Relaxed surfaces of NaSiB3 (R-3m)

Miller indices refer to the conventional cell with roughly a = 5.1 Å, c = 16.0 Å. A slab's termination, or an adsorbate's site, needn't be the most stable one. Unless it was free, the lattice is the bulk crystal's, which may come from another functional.

A (0001) slab (18 B, 6 Na and 6 Si atoms), relaxed in r2SCAN:
30
Lattice="5.0547 0 0 -2.5274 4.3775 0 0 0 29.0742" pbc="T T F"
Na 0 0 7.345
Si 2.527 1.459 7.803
B -0.87 2.416 8.476
B 0.87 2.416 8.476
B 0 3.922 8.476
B 0 1.902 9.92
B -0.88 3.426 9.92
B 0.88 3.426 9.92
Si 0 0 10.688
Na 2.527 1.459 11.021
Na 0 2.918 12.737
Si 0 0 13.057
B 1.65 0.952 13.824
B 3.405 0.952 13.824
B 2.527 2.473 13.824
B 2.527 0.446 15.25
B 1.65 1.966 15.25
B 3.405 1.966 15.25
Si 0 2.918 16.017
Na 0 0 16.337
Na 2.527 1.459 18.053
Si 0 2.918 18.386
B 0 1.016 19.154
B -1.648 3.87 19.154
B 1.648 3.87 19.154
B 0.87 0.502 20.598
B 4.185 0.502 20.598
B 2.527 3.373 20.598
Si 2.527 1.459 21.271
Na 0 2.918 21.73
